Relaxed structures: amorphous Sn37In32Zn31 oxide

A learned potential made each cell by melting and quenching, and DFT then relaxed it at 0 K.

A cell of the glass, with its volume free (In12O58Sn14Zn12), relaxed in r2SCAN+rVV10:
96
Lattice="10.678 0 0 0 10.678 0 0 0 10.678" pbc="T T T"
O 3.401 3.966 0.072
O 7.332 6.825 0.131
O 6.238 3.927 0.4
In 8.862 8.834 0.497
O 4.396 6.435 0.741
O 9.833 3.883 0.81
In 9.655 1.692 0.943
Zn 2.732 2.175 0.938
O 7.613 1.426 1.129
In 7.871 5.023 1.155
O 1.461 6.033 1.165
O 2 8.764 1.188
O 4.2 0.969 1.43
In 5.736 7.943 1.378
O 10.163 10.491 1.519
In 4.598 4.464 1.778
In 0.82 4.249 2.032
O 7.389 9.06 1.982
O 9.901 7.918 2.227
In 3.101 10.158 2.442
Sn 1.121 7.506 2.526
O 2.666 3.584 2.557
O 1.763 1.146 2.76
In 6.806 1.924 2.915
O 7.839 6.272 2.874
O 4.59 8.759 2.942
O 7.927 3.716 2.967
O 5.016 2.887 3.262
O 5.197 5.568 3.394
Sn 0.063 0.091 3.47
O 10.642 5.318 3.533
Sn 8.27 8.159 3.513
O 9.865 1.886 3.732
O 2.267 6.595 3.846
O 1.456 9.242 3.765
Sn 3.207 2.252 4.076
O 6.774 0.399 4.199
Sn 8.756 5.038 4.236
In 4.233 7.148 4.247
O 3.591 0.263 4.512
O 9.346 9.593 4.515
O 6.655 8.203 4.868
Zn 5.363 9.922 4.915
Zn 5.333 4.374 4.97
Zn 1.263 5.317 5.011
O 9.103 7.008 5.013
O 1.659 3.158 5.119
O 0.642 0.453 5.492
Sn 10.557 2.33 5.677
O 7.227 4.939 5.697
Zn 7.748 0.418 5.789
O 4.269 2.917 5.779
O 9.742 4.182 5.821
O 3.708 8.517 5.84
Sn 2.2 9.845 5.757
O 4.991 6.149 6.044
Sn 9.716 8.481 6.323
Sn 6.898 6.889 6.375
O 2.164 5.488 6.634
O 0.963 8.445 6.617
O 8.825 1.794 6.691
O 5.922 10.613 6.765
Zn 2.731 3.706 6.893
O 8.46 9.817 7.113
O 2.937 0.282 7.229
Zn 4.741 1.451 7.26
In 8.096 3.728 7.255
In 3.414 6.98 7.295
O 8.684 7.136 7.497
O 0.67 2.6 7.708
O 6.022 7.819 7.917
O 6.349 3.214 8.234
Zn 9.319 0.408 8.42
O 3.413 2.601 8.369
Sn 6.526 9.701 8.509
Sn 1.924 1.232 8.676
O 9.029 4.719 8.842
O 4.263 5.708 8.815
O 0.444 10.492 8.779
Zn 9.941 6.456 8.905
O 5.635 0.781 9.199
Zn 4.735 3.84 9.203
O 2.532 7.655 9.158
O 0.992 5.259 9.296
Sn 10.587 3.587 9.403
O 9.113 2.065 9.543
Zn 5.749 6.763 9.612
O 8.094 10.086 9.695
Sn 1.383 9.088 9.942
In 6.961 2.175 10.002
O 10.368 8.001 9.978
O 2.682 10.64 10.063
O 5.437 8.912 10.184
Sn 2.727 5.893 10.253
O 1.065 2.234 10.472
Zn 4.566 10.598 10.562

A cell of the glass, with its volume free (In12O60Sn15Zn12), relaxed in r2SCAN+rVV10:
99
Lattice="10.8151 0 0 0 10.8151 0 0 0 10.8151" pbc="T T T"
O 8.81 5.628 0.185
O 7.379 3.157 0.314
Sn 0.849 10.263 0.349
In 3.276 2.407 0.445
In 10.753 4.359 0.415
Zn 8.668 9.463 0.35
O 7.505 0.191 0.486
O 2.934 6.679 0.483
O 10.626 8.357 0.559
O 5.104 9.194 0.69
In 8.917 1.665 0.92
In 6.581 5.061 0.926
O 4.8 1.025 1.143
O 4.731 3.877 1.165
O 7.741 8.069 1.349
O 1.831 4.001 1.515
Zn 9.34 7.088 1.547
O 10.04 10.761 1.565
O 10.278 3.017 1.952
In 6.069 2.435 2.1
In 3.365 5.433 2.062
O 5.372 6.417 2.143
O 1.691 10.122 2.2
Sn 6.064 8.417 2.369
In 3.805 10.431 2.496
O 10.029 5.817 2.737
O 2.921 1.868 2.761
O 8.005 1.958 2.821
O 7.069 4.589 2.952
Sn 1.21 2.874 3.122
O 6.048 10.262 3.122
O 4.149 8.449 3.194
In 8.937 3.887 3.405
Sn 0.014 10.191 3.425
O 2.031 5.914 3.712
O 4.211 4.515 3.901
O 8.886 9.802 3.922
Zn 7.456 0.418 3.952
O 6.987 7.377 3.977
O 5.657 2.27 4.13
Sn 5.811 5.721 4.134
O 0.228 1.297 4.219
O 0.398 8.47 4.34
O 0.049 4.021 4.413
Sn 0.218 6.477 4.375
O 3.512 10.773 4.584
Sn 3.799 1.876 4.735
O 2.231 3.1 5.06
Sn 8.225 8.417 5.185
In 4.339 8.903 5.212
Sn 2.914 5.095 5.393
O 9.259 6.656 5.447
O 8.667 3.456 5.517
O 4.422 6.684 5.47
O 7.511 0.97 5.764
Sn 10.534 2.593 5.898
O 6.416 4.787 5.852
O 6.329 9.091 5.917
Sn 6.595 2.707 6.001
O 1.226 6.053 6.202
Zn 8.242 5.263 6.413
O 4.722 2.027 6.518
O 3.006 9.088 6.772
O 8.739 9.232 6.923
O 10.115 1.175 7.239
O 3.717 4.571 7.152
Zn 1.987 7.606 7.224
Zn 5.048 6.091 7.318
O 0.451 3.51 7.527
Zn 8.242 0.972 7.561
O 6.814 6.971 7.649
O 2.087 1.13 7.736
Sn 6.867 9.053 7.85
O 7.241 2.753 7.89
Zn 0.072 5.454 7.89
Zn 3.641 2.485 8.006
O 8.908 5.179 8.249
O 0.359 7.607 8.297
Zn 10.056 9.17 8.329
In 3.191 10.306 8.404
O 3.416 6.816 8.546
O 7.061 0.021 8.686
Sn 0.555 1.753 8.851
O 5.114 9.175 8.907
Zn 2.803 5.063 8.983
Zn 8.208 3.438 9.307
O 4.302 0.986 9.408
Sn 7.94 6.534 9.363
O 8.315 8.471 9.409
O 2.744 3.302 9.491
O 10.528 10.647 9.492
O 0.842 5.388 9.73
O 9.929 2.704 10.022
O 6.092 6.221 10.107
O 2.301 9.279 10.075
In 1.267 7.376 10.221
In 4.437 7.64 10.232
Sn 5.774 0.01 10.326
O 1.474 1.334 10.765

A cell of the glass, with its volume free (In12O58Sn14Zn12), relaxed in r2SCAN+rVV10:
96
Lattice="10.7236 0 0 0 10.7236 0 0 0 10.7236" pbc="T T T"
Zn 7.134 2.734 0.013
Sn 4.998 5.33 0.087
O 5.617 9.651 0.075
O 2.44 7.545 0.19
O 0.832 1.794 0.267
O 0.919 4.561 0.357
O 9.089 3.417 0.495
O 5.218 7.181 0.907
O 8.547 9.03 0.919
O 0.784 9.846 1.002
In 9.79 5.474 1.146
O 3.363 10.612 1.172
O 6.442 1.505 1.301
O 6.188 4.2 1.265
O 3.507 5.246 1.458
O 8.032 6.4 1.643
Sn 5.318 10.711 1.748
In 1.508 8.15 1.934
Sn 1.629 0.766 1.951
Sn 1.993 4.235 2.046
Zn 9.365 2.393 2.274
O 2.677 2.468 2.476
O 0.009 6.861 2.546
Zn 8.774 7.969 2.464
Zn 5.984 2.77 2.714
O 10.72 3.888 2.74
Zn 7.274 5.052 2.741
Zn 5.011 7.542 2.761
O 10.561 1 2.991
O 5.969 9.249 2.972
O 3.121 8.171 3.235
O 7.906 3.232 3.315
O 5.171 1.062 3.623
O 2.487 0.435 3.87
O 1.998 5.047 3.894
O 8.083 0.506 3.997
O 0.697 9.122 4.025
O 5.083 3.701 4.243
O 8.972 8.37 4.309
Sn 9.802 10.325 4.305
In 3.585 2.209 4.513
O 4.962 6.686 4.492
Zn 0.19 7.234 4.511
O 7.501 5.74 4.585
Zn 3.098 6.397 4.568
Sn 0.397 4.038 4.709
In 6.274 10.366 4.745
Sn 2.659 9.426 4.793
In 7.897 2.359 5.211
Sn 5.702 5.133 5.512
O 10.442 5.669 5.547
O 9.899 2.709 5.581
O 1.831 2.945 5.677
Sn 8.1 7.246 5.786
O 2.16 7.731 5.795
O 6.807 8.761 5.965
O 4.335 9.888 5.994
O 9.915 10.529 6.323
O 1.746 10.455 6.411
O 7.109 0.824 6.484
O 3.88 5.21 6.545
O 6.832 3.694 6.627
In 0.522 1.535 6.722
O 4.207 2.091 6.688
O 6.716 6.313 7.025
O 9.596 7.547 7.053
Zn 3.274 6.906 7.356
In 0.585 8.827 7.424
Sn 3.324 0.357 7.548
Zn 10.434 5.765 7.56
In 2.94 3.712 7.705
Sn 5.825 9.072 7.66
In 6.017 1.99 7.886
O 1.421 6.985 8.096
In 8.611 0.106 8.243
O 2.146 1.827 8.298
O 5.081 0.092 8.437
Sn 7.24 4.897 8.38
O 10.194 1.665 8.5
O 0.989 4.369 8.49
O 4.442 7.954 8.464
O 9.171 4.598 8.616
O 7.475 9.052 8.739
O 2.373 9.884 8.922
O 10.319 9.771 9.001
O 7.589 1.645 9.177
O 5.814 3.714 9.24
O 3.449 5.186 9.383
Sn 10.498 3.178 9.74
Zn 0.978 0.308 9.753
O 6.651 6.157 9.787
Sn 1.634 6.057 9.853
In 3.731 9.022 10.278
O 10.492 6.81 10.368
Zn 10.092 8.719 10.588
In 6.988 8.035 10.718

A cell of the glass, with its volume free (In12O58Sn14Zn12), relaxed in r2SCAN+rVV10:
96
Lattice="10.6067 0 0 0 10.6067 0 0 0 10.6067" pbc="T T T"
Sn 9.815 6.001 0.375
O 1.145 9.599 0.412
In 0.349 3.235 0.522
O 5.676 4.246 0.553
O 5.619 7.018 0.634
O 3.097 4.482 0.834
O 7.852 9.224 0.822
O 9.563 0.533 1.024
O 2.518 7.31 1.095
Zn 3.36 2.572 1.224
O 10.134 7.825 1.378
O 1.501 1.869 1.557
O 0.542 5.126 1.617
Sn 7.568 0.554 1.676
O 5.614 10.443 1.669
O 8.223 5.754 1.835
Sn 4.713 8.369 1.765
Zn 6.04 5.573 1.901
O 9.616 2.828 2.201
Sn 1.423 8.637 2.165
Sn 2.423 5.699 2.262
In 8.144 7.823 2.343
O 7.02 2.3 2.647
Sn 0.007 1.17 2.724
O 3.26 9.337 2.653
O 4.305 6.496 2.926
O 3.921 2.099 2.993
O 6.295 8.196 3.189
Zn 4.223 0.233 3.29
In 8.448 4.077 3.328
O 0.477 9.925 3.366
O 8.591 0.215 3.516
O 6.237 4.669 3.59
O 1.451 7.292 3.743
Sn 5.497 2.787 3.908
O 2.85 4.654 3.92
O 8.91 7.685 4.252
O 0.626 1.932 4.545
O 10.128 4.676 4.542
Zn 1.439 3.697 4.647
Zn 10.499 6.531 4.726
Sn 4.598 5.605 4.77
O 5.681 0.991 4.886
Zn 7.674 1.221 4.936
Zn 6.921 7.836 5.037
In 9.539 9.523 5.017
O 3.289 10.134 5.033
O 8.123 3.085 5.269
Zn 1.906 0.859 5.436
O 4.844 3.729 5.579
In 2.204 8.323 5.676
O 6.174 6.28 5.904
O 3.536 6.741 6.028
O 0.708 9.911 6.065
O 5.854 9.027 6.234
O 8.369 0.167 6.394
Sn 9.742 3.696 6.379
Sn 4.623 0.025 6.466
O 0.788 6.873 6.521
O 1.141 3.897 6.591
O 3.224 1.576 6.815
O 8.746 8.165 6.765
Zn 7.063 5.268 7.337
O 8.994 5.338 7.256
Zn 5.144 3.08 7.373
Zn 7.48 9.338 7.547
In 4.84 7.569 7.551
O 3.374 9.191 7.56
O 9.696 2.169 7.691
In 10.568 0.203 7.784
O 5.665 1.072 7.867
Sn 9.92 7.08 7.924
In 1.895 5.243 8.019
In 7.775 1.451 8.161
O 6.935 3.44 8.193
O 3.716 4.024 8.362
Sn 2.687 2.153 8.709
O 5.962 6.191 8.687
O 0.357 8.723 8.754
O 1.714 0.395 8.861
O 3.112 6.864 8.897
O 6.152 9.12 8.903
O 8.899 10.355 8.953
O 1.289 3.384 9.304
O 0.403 6.056 9.301
Sn 2.336 8.938 9.408
O 8.77 7.331 9.721
Zn 6.851 7.626 9.883
In 5.316 0.157 10.025
In 4.362 5.41 9.988
O 3.972 1.748 10.169
In 7.292 3.519 10.315
O 9.204 4.178 10.316
O 7.11 1.407 10.387
O 3.962 9.241 10.515
Sn 9.738 9.38 10.527
